Relaxed point defects in AlTaO4 (C2/m)

Each is one defect in a periodic cell, named by the atoms that it adds and removes. Nearby atoms may have rearranged, and its site needn't be the most stable one. Unless it was free, the lattice is the bulk crystal's, which may come from another functional.

One interstitial Li atom (Al12LiO48Ta12), relaxed in r2SCAN with the lattice free:
73
Lattice="-4.0811 -5.6853 -6.1448 4.081 -5.6853 6.1448 -8.0298 17.0558 6.1707" pbc="T T T"
O -2.132 -5.677 -2.213
O -2.132 -1.898 -2.205
O -6 1.91 -2.244
O -8.195 3.796 -2.192
Al -1.767 -7.559 -1.961
Al -1.767 -3.796 -1.961
O -3.716 -3.78 -1.836
O -3.714 0.008 -1.824
Ta -4.205 -1.886 -1.633
O -1.603 -7.527 -0.155
O -1.603 -3.828 -0.155
O -1.625 0.008 -0.168
O -7.704 5.693 -0.155
O -4.371 -1.888 0.173
O -4.371 1.904 0.173
Ta -1.794 0.008 1.64
Ta -1.815 -3.778 1.658
Ta -1.815 3.794 1.658
Ta -7.851 5.693 1.654
Ta -7.844 9.489 1.651
O -2.278 -1.886 1.833
O -2.278 1.902 1.833
O -8.349 7.592 1.84
O -2.283 -5.677 1.853
Al -4.231 -1.882 1.978
Al -4.231 1.898 1.978
Al -4.239 5.693 1.978
Al -10.296 11.378 1.985
O 0.007 -7.512 2.224
O 0.007 -3.843 2.224
O -3.865 0.008 2.211
O -3.872 3.797 2.217
O -9.924 9.49 2.206
O 0 0.008 2.251
O -6.052 1.911 2.267
O -6.059 5.693 2.253
O 1.949 -3.772 3.94
O -1.924 0.008 3.908
O -1.919 3.791 3.901
O -7.991 5.693 3.893
O -7.977 9.491 3.91
O -7.977 13.265 3.91
O -4.114 1.905 3.953
O -4.123 5.693 3.955
Al 2.309 -5.677 4.175
Al -3.741 0.008 4.181
Al -3.742 3.801 4.187
Al -3.742 7.585 4.187
O 0.365 -1.889 4.309
O -5.704 11.378 4.301
O -5.703 3.794 4.36
O -5.703 7.593 4.36
Ta -0.124 -3.783 4.512
Ta -0.129 0.008 4.505
Ta -6.173 1.906 4.496
Ta -6.191 5.693 4.522
Ta -6.173 9.481 4.496
O -3.596 3.796 5.991
O -3.596 7.59 5.991
O -0.282 0.008 6.315
O -6.366 5.693 6.329
O -6.41 9.626 6.338
O -6.41 13.13 6.338
Li -7.257 11.378 6.813
Ta -3.763 7.583 7.796
O -4.251 5.693 7.987
O -4.268 9.48 7.985
Al -6.184 9.426 8.164
Al -6.184 13.331 8.164
O -5.877 11.378 8.347
O 0.209 1.904 8.361
O -1.971 3.79 8.412
O -5.842 7.582 8.351
